Relaxed structures from a DFT study of the reaction O-H* + Y(MeCp)3 → O-Y(MeCp)2* + MeCpH (first ligand exchange) on α-cristobalite SiO2(101) with 4.9 single silanols per nm²

They can include metastable forms and reference structures, such as a clean host or a free molecule. Learned potentials proposed many of the starting structures, and made any amorphous part.

A slab (C18H37O64Si32Y), relaxed in r2SCAN+rVV10 with the first 40 atoms held:
152
Lattice="12.8567 0 0 -2.0524 12.6918 0 0 0 27.5" pbc="T T F"
H 7.08 2.814 6
H 3.353 5.987 6
H -0.375 9.16 6
H 8.755 12.333 6
H 1.73 0.184 6.474
H 10.859 3.357 6.474
H 7.132 6.53 6.474
H 3.405 9.703 6.474
O 5.86 1.102 7.332
O 2.133 4.275 7.332
O 11.262 7.448 7.332
O 7.535 10.621 7.332
Si 6.589 2.542 7.355
Si 2.862 5.715 7.355
Si -0.866 8.888 7.355
Si 8.264 12.061 7.355
Si 2.254 0.295 7.843
O 9.267 0.518 7.773
Si 11.383 3.467 7.843
O 5.539 3.691 7.773
Si 7.656 6.64 7.843
O 1.812 6.864 7.773
Si 3.929 9.813 7.843
O 10.941 10.037 7.773
O 0 2.816 7.898
O 9.129 5.989 7.898
O 5.402 9.162 7.898
O 1.675 12.335 7.898
Si 5.232 0.017 8.345
O 2.383 1.84 8.29
Si 1.505 3.19 8.345
O 11.512 5.013 8.29
Si 10.634 6.363 8.345
O 7.785 8.186 8.29
Si 6.907 9.536 8.345
O 4.058 11.358 8.29
O 7.806 2.577 8.414
O 4.078 5.75 8.414
O 0.351 8.923 8.414
O 9.481 12.096 8.414
Si 9.104 1.724 8.838
O 10.411 2.67 8.866
Si 5.38 4.895 8.856
O 6.682 5.848 8.863
Si 1.644 8.065 8.853
O 2.955 9.013 8.866
Si 10.776 11.238 8.853
O -0.773 12.189 8.864
O 1.543 3.775 9.848
O 10.684 7.028 9.811
O 6.971 10.148 9.834
O 5.261 0.606 9.854
O 8.863 1.156 10.324
O 1.399 7.501 10.347
O 10.54 10.683 10.349
O 5.208 4.35 10.37
O 9.336 5.252 11.156
O 5.522 8.443 11.211
Si 4.634 0.319 11.314
O 0.185 2.071 11.343
Si 0.947 3.496 11.321
Si 10.054 6.703 11.252
Si 6.334 9.842 11.277
O 1.771 11.611 11.278
O 8.979 7.839 11.642
O 5.307 11.041 11.622
O 3.65 1.532 11.711
O -0.092 4.684 11.663
Si 9.425 1.325 11.825
O 10.877 0.638 11.936
Si 5.724 4.522 11.898
Si 1.927 7.645 11.87
Si 11.06 10.807 11.877
O 3.406 7.003 11.962
O -0.323 10.165 11.985
O 7.222 3.95 12.077
O 9.574 2.869 12.273
Si 8.778 4.275 12.326
Si 4.915 7.435 12.322
O 2.048 9.19 12.332
O 5.806 0.258 12.438
Si 12.381 1.034 12.397
O 2.13 3.527 12.422
O 5.775 6.071 12.369
O 11.225 6.717 12.363
O 7.474 9.828 12.417
Si 1.192 10.56 12.378
O -1.683 12.346 12.371
Si 5.135 12.178 12.748
O 8.376 0.567 12.793
Si 3.454 2.692 12.834
Si -0.34 5.837 12.77
Si 8.798 8.968 12.795
O 10.049 9.988 12.828
O 4.74 3.675 12.855
O 0.942 6.819 12.852
O 5.01 8.278 13.715
O 12.403 1.765 13.845
O 9.005 5.019 13.76
O 1.349 11.166 13.873
H 9.914 5.015 14.098
H 8.021 11.94 14.095
H 0.96 12.023 14.075
O -0.733 5.15 14.194
O 8.615 8.276 14.245
H 5.018 10.461 14.168
O 5.144 11.423 14.213
O 3.202 2.04 14.29
H 8.613 7.312 14.27
H -0.358 4.281 14.378
H 11.866 1.357 14.545
H 7.495 2.761 14.502
H 5.587 0.864 14.648
H 4.936 7.841 14.568
H 3.936 1.931 14.909
H 9.558 1.728 15.039
C 8.085 12.259 15.124
C 7.318 3.013 15.549
C 9.868 0.874 15.624
H 6.645 3.877 15.558
C 5.81 0.938 15.703
H 6.512 8.947 15.66
H 3.813 9.446 15.788
H 8.261 3.344 15.981
H 8.7 10.397 16.143
C 8.442 11.443 16.208
C 6.714 1.861 16.278
C 5.947 9.318 16.505
C 4.549 9.586 16.569
H 2.525 11.996 16.575
Y 5.78 11.976 16.559
C 5.286 0.107 16.72
C 10.06 0.857 17.027
C 8.361 12.224 17.383
H 9.453 2.844 17.622
C 6.777 1.566 17.658
C 6.497 9.657 17.755
C 5.887 0.497 17.932
C 4.266 10.083 17.853
C 10.096 2.03 17.954
H 11.114 2.428 18.02
H 7.534 9.559 18.037
H 3.294 10.379 18.215
H 7.35 2.11 18.395
H 8.603 11.897 18.386
C 5.471 10.159 18.589
H 5.693 0.075 18.907
H 9.794 1.753 18.966
C 5.621 10.569 20.021
H 6.567 11.084 20.198
H 4.813 11.23 20.336
H 5.601 9.697 20.681

A slab (C18H37O64Si32Y), relaxed in r2SCAN+rVV10 with the first 40 atoms held:
152
Lattice="12.8567 0 0 -2.0524 12.6918 0 0 0 27.5" pbc="T T F"
H 7.08 2.814 6
H 3.353 5.987 6
H -0.375 9.16 6
H 8.755 12.333 6
H 1.73 0.184 6.474
H 10.859 3.357 6.474
H 7.132 6.53 6.474
H 3.405 9.703 6.474
O 5.86 1.102 7.332
O 2.133 4.275 7.332
O 11.262 7.448 7.332
O 7.535 10.621 7.332
Si 6.589 2.542 7.355
Si 2.862 5.715 7.355
Si -0.866 8.888 7.355
Si 8.264 12.061 7.355
Si 2.254 0.295 7.843
O 9.267 0.518 7.773
Si 11.383 3.467 7.843
O 5.539 3.691 7.773
Si 7.656 6.64 7.843
O 1.812 6.864 7.773
Si 3.929 9.813 7.843
O 10.941 10.037 7.773
O 0 2.816 7.898
O 9.129 5.989 7.898
O 5.402 9.162 7.898
O 1.675 12.335 7.898
Si 5.232 0.017 8.345
O 2.383 1.84 8.29
Si 1.505 3.19 8.345
O 11.512 5.013 8.29
Si 10.634 6.363 8.345
O 7.785 8.186 8.29
Si 6.907 9.536 8.345
O 4.058 11.358 8.29
O 7.806 2.577 8.414
O 4.078 5.75 8.414
O 0.351 8.923 8.414
O 9.481 12.096 8.414
Si 9.105 1.723 8.831
O 10.409 2.674 8.866
Si 5.381 4.892 8.853
O 6.68 5.851 8.862
Si 1.649 8.065 8.858
O 2.954 9.019 8.864
Si 10.776 11.238 8.856
O -0.773 12.189 8.864
O 5.258 0.626 9.84
O 1.544 3.783 9.846
O 10.668 7.01 9.822
O 6.916 10.18 9.827
O 8.873 1.124 10.304
O 5.224 4.304 10.349
O 1.454 7.508 10.363
O 10.546 10.685 10.356
O 9.269 5.295 11.215
O 5.519 8.467 11.23
Si 4.601 0.363 11.287
O 0.159 2.091 11.316
Si 0.927 3.515 11.312
Si 10.031 6.722 11.269
Si 6.285 9.889 11.28
O 1.748 11.649 11.268
O 3.603 1.578 11.644
O -0.102 4.716 11.643
O 8.987 7.892 11.646
O 5.248 11.064 11.686
Si 9.436 1.321 11.797
O 10.88 0.626 11.947
Si 5.732 4.503 11.876
Si 1.95 7.676 11.898
Si 11.061 10.828 11.886
O -0.325 10.184 12.017
O 7.208 3.889 12.11
O 3.431 7.063 12.079
O 9.603 2.874 12.196
Si 8.761 4.246 12.345
O 5.829 6.066 12.259
O 2.046 9.23 12.338
O 5.767 0.341 12.414
Si 12.382 1.054 12.387
O 2.09 3.535 12.437
O 11.201 6.726 12.384
Si 4.973 7.431 12.359
O 7.462 9.91 12.386
Si 1.192 10.599 12.381
O -1.673 12.37 12.36
O 8.37 0.6 12.768
Si 3.434 2.707 12.801
O 4.701 3.713 12.832
Si -0.343 5.858 12.764
O 0.928 6.852 12.845
Si 8.764 9.034 12.772
O 10.044 10.013 12.846
Si 5.088 12.262 12.755
O 12.425 1.8 13.825
O 9.005 4.884 13.825
O 5.131 8.112 13.825
O 1.375 11.226 13.866
H 1.096 12.134 14.033
H 9.927 4.895 14.125
O 3.268 1.965 14.23
O -0.718 5.155 14.186
H 6.017 8.144 14.207
O 8.398 8.357 14.207
O 5.071 11.685 14.29
H 8.04 11.79 14.259
H 6.025 1.601 14.443
H -0.316 4.298 14.368
H 8.781 7.497 14.408
H 11.858 1.431 14.525
H 4.6 10.86 14.48
H 9.585 1.718 14.693
H 3.941 2.112 14.91
C 8.1 12.305 15.207
C 9.904 0.995 15.428
C 6.183 1.679 15.508
H 7.928 3.041 15.626
H 4.18 9.413 15.662
C 7.193 2.432 16.129
H 4.562 0.396 16.369
H 6.758 9.33 16.416
C 8.439 11.729 16.446
C 5.415 1.041 16.525
C 4.605 9.9 16.534
H 1.973 10.679 16.491
Y 5.745 12.468 16.546
H 8.694 10.693 16.612
C 10.072 1.246 16.808
C 5.953 9.81 16.953
H 9.966 2.204 17.296
C 10.429 0.035 17.446
C 7.077 2.24 17.521
C 3.856 10.579 17.516
C 2.365 10.682 17.51
C 5.957 1.412 17.779
H 1.926 9.823 18.027
H 1.995 11.575 18.01
C 6.046 10.445 18.208
H 7.683 2.71 18.284
C 4.76 10.938 18.546
H 6.932 10.53 18.817
C 8.76 12.573 18.885
H 11.74 0.418 19.098
C 5.37 1.199 19.137
H 8.926 11.527 19.14
H 4.816 0.266 19.221
H 4.675 2.01 19.375
H 4.501 11.43 19.472
H 10.052 0.276 19.564
H 6.142 1.201 19.909

A slab (C18H37O64Si32Y), relaxed in r2SCAN+rVV10 with the first 40 atoms held:
152
Lattice="12.8567 0 0 -2.0524 12.6918 0 0 0 27.5" pbc="T T F"
H 7.08 2.814 6
H 3.353 5.987 6
H -0.375 9.16 6
H 8.755 12.333 6
H 1.73 0.184 6.474
H 10.859 3.357 6.474
H 7.132 6.53 6.474
H 3.405 9.703 6.474
O 5.86 1.102 7.332
O 2.133 4.275 7.332
O 11.262 7.448 7.332
O 7.535 10.621 7.332
Si 6.589 2.542 7.355
Si 2.862 5.715 7.355
Si -0.866 8.888 7.355
Si 8.264 12.061 7.355
Si 2.254 0.295 7.843
O 9.267 0.518 7.773
Si 11.383 3.467 7.843
O 5.539 3.691 7.773
Si 7.656 6.64 7.843
O 1.812 6.864 7.773
Si 3.929 9.813 7.843
O 10.941 10.037 7.773
O 0 2.816 7.898
O 9.129 5.989 7.898
O 5.402 9.162 7.898
O 1.675 12.335 7.898
Si 5.232 0.017 8.345
O 2.383 1.84 8.29
Si 1.505 3.19 8.345
O 11.512 5.013 8.29
Si 10.634 6.363 8.345
O 7.785 8.186 8.29
Si 6.907 9.536 8.345
O 4.058 11.358 8.29
O 7.806 2.577 8.414
O 4.078 5.75 8.414
O 0.351 8.923 8.414
O 9.481 12.096 8.414
Si 9.111 1.723 8.844
O 10.408 2.681 8.863
Si 5.379 4.893 8.855
O 6.68 5.849 8.862
Si 1.648 8.064 8.852
O 2.951 9.02 8.865
Si 10.776 11.237 8.851
O -0.773 12.187 8.866
O 1.534 3.836 9.817
O 10.664 7.007 9.822
O 6.938 10.182 9.822
O 5.215 0.611 9.854
O 8.947 1.143 10.339
O 1.442 7.479 10.343
O 10.539 10.662 10.341
O 5.212 4.325 10.358
O 0.158 2.101 11.222
O 9.228 5.322 11.227
O 5.496 8.485 11.197
Si 4.599 0.386 11.333
Si 0.888 3.546 11.262
Si 10.011 6.739 11.266
Si 6.281 9.899 11.262
O 1.738 11.673 11.359
O -0.173 4.717 11.608
O 8.984 7.93 11.623
O 5.252 11.088 11.63
O 3.625 1.609 11.724
Si 9.461 1.359 11.857
Si 5.702 4.534 11.891
Si 1.937 7.645 11.875
Si 11.056 10.821 11.866
O -0.344 10.141 12.013
O 10.925 0.737 12.102
O 7.171 3.909 12.132
O 3.424 7.05 12.061
O 9.564 2.919 12.253
O 5.827 6.101 12.268
Si 4.957 7.457 12.336
O 2.034 9.201 12.302
O -1.632 12.372 12.281
O 5.8 0.359 12.42
Si 12.478 1.082 12.374
O 2.054 3.607 12.372
Si 8.718 4.288 12.371
O 11.178 6.745 12.385
O 7.436 9.914 12.391
Si 1.169 10.564 12.388
Si -0.377 5.852 12.746
Si 5.108 12.251 12.741
O 8.397 0.582 12.788
Si 3.375 2.786 12.821
O 0.913 6.826 12.825
Si 8.751 9.052 12.768
O 10.02 10.052 12.844
O 4.655 3.774 12.851
O -0.159 1.791 13.82
O 8.946 4.966 13.836
O 5.103 8.189 13.785
O 1.306 11.221 13.868
H 0.718 1.711 14.219
H 9.854 4.926 14.171
O -0.746 5.151 14.168
H 5.974 8.152 14.2
O 8.406 8.345 14.192
O 5.06 11.557 14.229
H 6.413 1.855 14.291
O 2.994 2.215 14.282
H 8.741 7.453 14.338
H 4.801 10.626 14.269
H -0.36 4.288 14.356
H 7.954 11.812 14.527
H 1.059 10.691 14.629
H 3.698 1.891 14.874
H 9.388 1.694 15
H 4.587 0.105 15.272
C 6.177 1.685 15.332
C 7.861 12.276 15.499
H 3.66 9.496 15.55
C 9.587 0.938 15.744
C 5.177 0.808 15.846
H 7.57 3.071 16.346
H 6.222 9.131 16.322
C 6.778 2.339 16.416
C 4.109 9.854 16.468
Y 5.386 12.313 16.566
C 8.051 11.642 16.744
C 5.447 9.641 16.877
H 8.308 10.603 16.892
C 9.565 1.126 17.143
C 5.188 0.944 17.253
C 3.442 10.54 17.498
H 2.406 10.846 17.488
C 6.194 1.87 17.616
H 9.38 2.058 17.658
C 7.831 12.589 17.771
H 4.539 0.433 17.947
C 5.59 10.193 18.167
C 4.354 10.764 18.557
H 6.48 10.163 18.775
C 6.484 2.368 18.996
H 7.552 2.525 19.157
H 5.99 3.327 19.177
C 8.042 12.393 19.24
H 8.187 11.341 19.487
H 10.987 0.237 19.576
H 9.258 0.073 19.838
H 6.128 1.672 19.756
C 4.036 11.337 19.902
H 3.187 12.021 19.861
H 4.884 11.878 20.327
H 3.776 10.544 20.61

A slab (C18H37O64Si32Y), relaxed in r2SCAN+rVV10 with the first 40 atoms held:
152
Lattice="12.8567 0 0 -2.0524 12.6918 0 0 0 27.5" pbc="T T F"
H 7.08 2.814 6
H 3.353 5.987 6
H -0.375 9.16 6
H 8.755 12.333 6
H 1.73 0.184 6.474
H 10.859 3.357 6.474
H 7.132 6.53 6.474
H 3.405 9.703 6.474
O 5.86 1.102 7.332
O 2.133 4.275 7.332
O 11.262 7.448 7.332
O 7.535 10.621 7.332
Si 6.589 2.542 7.355
Si 2.862 5.715 7.355
Si -0.866 8.888 7.355
Si 8.264 12.061 7.355
Si 2.254 0.294 7.843
O 9.266 0.518 7.774
Si 11.383 3.467 7.843
O 5.539 3.691 7.774
Si 7.656 6.64 7.843
O 1.812 6.864 7.774
Si 3.929 9.813 7.843
O 10.942 10.037 7.774
O 0 2.816 7.898
O 9.129 5.989 7.898
O 5.402 9.162 7.898
O 1.675 12.335 7.898
Si 5.232 0.017 8.345
O 2.383 1.84 8.29
Si 1.505 3.19 8.345
O 11.512 5.013 8.29
Si 10.634 6.363 8.345
O 7.785 8.186 8.29
Si 6.907 9.536 8.345
O 4.058 11.358 8.29
O 7.806 2.577 8.414
O 4.078 5.75 8.414
O 0.351 8.923 8.414
O 9.48 12.096 8.414
Si 9.105 1.724 8.833
O 10.411 2.672 8.866
Si 5.38 4.895 8.854
O 6.681 5.851 8.863
Si 1.645 8.063 8.85
O 2.953 9.014 8.866
Si 10.777 11.238 8.853
O -0.773 12.189 8.865
O 1.549 3.789 9.842
O 10.674 7.016 9.818
O 6.962 10.154 9.834
O 5.236 0.61 9.855
O 8.871 1.141 10.313
O 1.41 7.474 10.336
O 10.558 10.677 10.35
O 5.22 4.342 10.363
O 9.314 5.272 11.208
O 5.52 8.46 11.227
Si 4.632 0.35 11.334
O 0.202 2.08 11.324
Si 0.951 3.511 11.313
Si 10.052 6.711 11.269
Si 6.33 9.859 11.283
O 1.805 11.62 11.327
O -0.101 4.691 11.647
O 5.301 11.053 11.638
O 3.647 1.555 11.743
O 8.993 7.862 11.658
Si 9.455 1.321 11.802
O 10.905 0.634 11.913
Si 5.737 4.52 11.89
Si 1.945 7.624 11.854
Si 11.072 10.819 11.878
O 3.424 6.986 11.967
O -0.318 10.157 12.018
O 7.221 3.915 12.087
O 9.602 2.868 12.236
Si 8.773 4.25 12.346
O 5.817 6.077 12.336
Si 4.934 7.427 12.324
O 2.062 9.175 12.286
O 5.829 0.316 12.431
Si 12.404 1.044 12.38
O 2.123 3.558 12.42
O 11.229 6.723 12.375
O 7.479 9.851 12.414
Si 1.207 10.546 12.378
O -1.659 12.357 12.355
Si 5.144 12.219 12.737
O 8.416 0.569 12.778
O 4.732 3.713 12.847
Si -0.334 5.836 12.766
O 0.952 6.816 12.844
Si 8.804 8.998 12.802
O 10.054 10.018 12.838
Si 3.446 2.728 12.857
O 5.035 8.243 13.734
O 12.415 1.78 13.825
O 8.979 4.923 13.817
O 1.366 11.208 13.853
H 9.892 4.953 14.14
O -0.712 5.146 14.192
H 5.008 10.555 14.227
O 5.138 11.515 14.224
H 8.084 11.82 14.211
O 3.191 2.17 14.341
H 8.557 7.367 14.302
O 8.632 8.326 14.264
H 6.392 1.74 14.394
H -0.324 4.282 14.374
H 11.864 1.386 14.521
H 0.734 10.98 14.536
H 4.932 7.784 14.573
H 9.498 1.683 14.824
H 3.943 1.944 14.906
C 8.107 12.266 15.195
C 9.837 0.922 15.511
C 6.316 1.573 15.459
H 4.729 0.005 15.636
H 3.767 9.605 15.648
H 6.443 9.107 15.87
C 5.417 0.687 16.118
H 7.839 2.971 16.256
C 7.072 2.233 16.443
C 8.439 11.606 16.393
C 4.406 9.819 16.495
H 8.728 10.568 16.475
Y 5.724 12.225 16.503
C 5.795 9.551 16.615
C 9.961 1.069 16.911
C 5.644 0.815 17.506
H 9.807 1.98 17.471
C 8.31 12.523 17.465
C 6.685 1.753 17.714
C 3.975 10.426 17.685
C 6.198 9.99 17.893
H 2.966 10.746 17.897
H 5.11 0.301 18.289
H 7.189 9.899 18.308
C 5.083 10.556 18.557
H 8.147 2.735 18.948
C 8.684 12.303 18.896
C 7.174 2.249 19.039
H 9.726 12.587 19.07
H 8.584 11.259 19.194
H 6.484 2.985 19.46
H 10.124 0.216 19.569
H 7.269 1.444 19.771
C 5.049 11.05 19.969
H 4.28 11.81 20.112
H 6.008 11.478 20.271
H 4.828 10.234 20.664

A slab (C12H29O64Si32Y), relaxed in r2SCAN+rVV10 with the first 40 atoms held:
138
Lattice="12.8567 0 0 -2.0524 12.6918 0 0 0 27.5" pbc="T T F"
H 7.08 2.814 6
H 3.353 5.987 6
H -0.375 9.16 6
H 8.755 12.333 6
H 1.73 0.184 6.474
H 10.859 3.357 6.474
H 7.132 6.53 6.474
H 3.405 9.703 6.474
O 5.86 1.102 7.332
O 2.133 4.275 7.332
O 11.262 7.448 7.332
O 7.535 10.621 7.332
Si 6.589 2.542 7.355
Si 2.862 5.715 7.355
Si -0.866 8.888 7.355
Si 8.264 12.061 7.355
Si 2.254 0.295 7.843
O 9.267 0.518 7.773
Si 11.383 3.467 7.843
O 5.539 3.691 7.773
Si 7.656 6.64 7.843
O 1.812 6.864 7.773
Si 3.929 9.813 7.843
O 10.941 10.037 7.773
O 0 2.816 7.898
O 9.129 5.989 7.898
O 5.402 9.162 7.898
O 1.675 12.335 7.898
Si 5.232 0.017 8.345
O 2.383 1.84 8.29
Si 1.505 3.19 8.345
O 11.512 5.013 8.29
Si 10.634 6.363 8.345
O 7.785 8.186 8.29
Si 6.907 9.536 8.345
O 4.058 11.358 8.29
O 7.806 2.577 8.414
O 4.078 5.75 8.414
O 0.351 8.923 8.414
O 9.481 12.096 8.414
Si 9.105 1.718 8.854
O 10.406 2.675 8.865
Si 5.376 4.891 8.859
O 6.681 5.845 8.865
Si 1.652 8.07 8.858
O 2.958 9.019 8.86
Si 10.781 11.237 8.855
O -0.778 12.197 8.861
O 5.273 0.637 9.83
O 1.494 3.85 9.814
O 10.632 6.991 9.831
O 6.944 10.199 9.81
O 8.91 1.142 10.354
O 5.178 4.333 10.368
O 1.469 7.548 10.377
O 10.596 10.655 10.351
O 5.475 8.497 11.162
Si 6.236 9.927 11.222
O 1.656 11.739 11.246
Si 4.547 0.421 11.252
O -0.008 2.241 11.253
Si 0.802 3.645 11.251
O 9.156 5.36 11.28
Si 9.946 6.777 11.271
O 3.583 1.692 11.504
O 5.18 11.11 11.537
O -0.182 4.881 11.58
O 8.935 8 11.582
Si 9.346 1.349 11.9
Si 5.602 4.54 11.92
Si 1.893 7.819 11.921
Si 11.043 10.905 11.892
O 10.822 0.779 12.188
O 7.077 3.958 12.203
O 3.372 7.225 12.208
O -0.362 10.307 12.212
O -1.715 12.486 12.207
O 9.416 2.912 12.289
O 5.695 6.108 12.298
O 1.992 9.373 12.321
O 5.706 0.407 12.401
Si 12.374 1.169 12.384
O 1.981 3.664 12.357
Si 8.632 4.317 12.416
O 11.098 6.825 12.406
Si 4.94 7.527 12.356
O 7.368 9.976 12.374
Si 1.173 10.777 12.491
Si 3.272 2.749 12.688
Si -0.415 5.988 12.745
Si 8.703 9.128 12.725
Si 4.967 12.217 12.694
O 8.295 0.508 12.815
O 0.838 7.002 12.844
O 9.955 10.139 12.825
O 4.547 3.738 12.857
O 5.283 8.301 13.761
O -0.209 1.817 13.852
O 8.889 4.986 13.879
O 1.457 11.538 13.86
O 2.825 1.913 14.01
H 4.989 10.421 14.03
H 3.137 0.993 14.078
H 0.724 1.807 14.12
H 6.202 8.222 14.063
O 8.329 8.405 14.14
O 4.689 11.348 14.091
H 9.803 4.957 14.196
O -0.762 5.254 14.157
H 8.751 7.564 14.344
H -0.297 4.442 14.377
H 2.977 8.285 14.525
H 5.239 1.937 14.973
H 7.844 1.496 15.152
H 0.525 9.012 15.327
C 2.722 8.726 15.471
Y 2.759 11.35 15.626
C 5.208 1.306 15.85
C 1.436 9.093 15.904
H 8.322 0.023 15.992
C 7.769 0.959 16.097
H 3.046 1.292 16.407
C 6.34 0.748 16.487
H 4.695 8.793 16.515
C 3.635 9.011 16.52
C 4.057 0.972 16.609
H 8.284 1.555 16.855
C 1.552 9.616 17.215
C 5.883 0.049 17.627
C 2.91 9.534 17.615
C 4.477 0.196 17.71
H 0.737 9.963 17.836
H 4.46 12.223 18.335
H 1.786 12.493 18.486
C 3.443 9.779 18.988
H 4.52 9.946 18.977
H 2.97 10.636 19.472
H 3.257 8.908 19.623

A slab (C12H29O64Si32Y), relaxed in r2SCAN+rVV10 with the first 40 atoms held:
138
Lattice="12.8567 0 0 -2.0524 12.6918 0 0 0 27.5" pbc="T T F"
H 7.08 2.814 6
H 3.353 5.987 6
H -0.375 9.16 6
H 8.755 12.333 6
H 1.73 0.184 6.474
H 10.859 3.357 6.474
H 7.132 6.53 6.474
H 3.405 9.703 6.474
O 5.86 1.102 7.332
O 2.133 4.275 7.332
O 11.262 7.448 7.332
O 7.535 10.621 7.332
Si 6.589 2.542 7.355
Si 2.862 5.715 7.355
Si -0.866 8.888 7.355
Si 8.264 12.061 7.355
Si 2.254 0.295 7.843
O 9.267 0.518 7.773
Si 11.383 3.467 7.843
O 5.539 3.691 7.773
Si 7.656 6.64 7.843
O 1.812 6.864 7.773
Si 3.929 9.813 7.843
O 10.941 10.037 7.773
O 0 2.816 7.898
O 9.129 5.989 7.898
O 5.402 9.162 7.898
O 1.675 12.335 7.898
Si 5.232 0.017 8.345
O 2.383 1.84 8.29
Si 1.505 3.19 8.345
O 11.512 5.013 8.29
Si 10.634 6.363 8.345
O 7.785 8.186 8.29
Si 6.907 9.536 8.345
O 4.058 11.358 8.29
O 7.806 2.577 8.414
O 4.078 5.75 8.414
O 0.351 8.923 8.414
O 9.481 12.096 8.414
Si 9.104 1.72 8.852
O 10.405 2.675 8.863
Si 5.373 4.888 8.866
O 6.679 5.844 8.863
Si 1.651 8.066 8.852
O 2.953 9.021 8.864
Si 10.787 11.239 8.857
O -0.775 12.199 8.861
O 5.224 0.663 9.82
O 1.529 3.888 9.79
O 10.62 6.989 9.834
O 6.957 10.166 9.822
O 8.897 1.149 10.351
O 5.164 4.338 10.375
O 1.447 7.517 10.359
O 10.667 10.67 10.372
O -0.022 2.271 11.123
Si 0.806 3.668 11.207
O 5.427 8.541 11.233
Si 6.226 9.951 11.233
Si 4.524 0.497 11.259
O 9.075 5.419 11.289
Si 9.922 6.802 11.274
O 1.659 11.778 11.293
O -0.207 4.893 11.506
O 5.213 11.189 11.464
O 3.537 1.724 11.555
O 8.963 8.068 11.583
Si 9.328 1.396 11.893
Si 5.553 4.543 11.941
Si 1.867 7.753 11.904
Si 11.036 10.982 11.923
O 10.814 0.845 12.173
O 9.396 2.966 12.249
O 7.032 3.961 12.226
O 3.341 7.181 12.198
O -1.734 12.568 12.192
Si 12.362 1.265 12.307
O 1.935 3.674 12.349
O 5.677 6.119 12.302
O 1.962 9.329 12.263
O 5.711 0.465 12.363
Si 8.58 4.35 12.417
O 11.072 6.802 12.416
Si 4.899 7.524 12.393
O 7.348 9.999 12.398
O -0.364 10.436 12.382
Si 1.211 10.737 12.445
Si -0.445 5.941 12.719
Si 8.701 9.175 12.74
Si 4.97 12.261 12.653
O 8.289 0.559 12.822
Si 3.207 2.75 12.795
O 0.798 6.976 12.836
O 9.938 10.217 12.834
O 4.491 3.767 12.883
O -0.193 2.019 13.721
O 5.159 8.26 13.831
O 8.852 4.997 13.887
O 1.708 11.381 13.902
H 0.748 1.985 13.99
H 2.685 11.305 14.004
O 4.582 11.401 13.994
O 2.776 1.938 14.09
H -0.447 4.217 14.148
O -0.745 5.136 14.099
H 4.945 10.507 14.075
H 9.764 4.948 14.203
H 6.061 8.192 14.175
O 8.365 8.447 14.156
H 8.815 7.623 14.366
H 6.273 1.278 14.771
H 10.81 12.5 14.792
H -0.613 10.297 15.294
Y 3.203 0.423 15.612
C -1.41 12.343 15.647
C 5.716 1.23 15.694
H 4.846 3.269 15.799
C -0.67 11.173 15.925
C 4.977 2.294 16.247
H 0.696 2.697 16.347
H 11.999 1.9 16.518
H 4.058 11.863 16.459
C 5.627 0.129 16.583
C 0.803 0.555 16.73
C 0.167 1.905 16.89
C -0.035 11.342 17.172
C 4.424 1.87 17.48
C 4.839 0.531 17.683
H 0.596 10.621 17.671
C -0.4 12.617 17.669
H 0.15 2.196 17.941
H 2.829 3.257 17.948
C 3.651 2.726 18.434
H 2.539 12.615 18.543
H 1.947 0.344 18.62
H 4.3 3.485 18.88
H 3.233 2.137 19.25
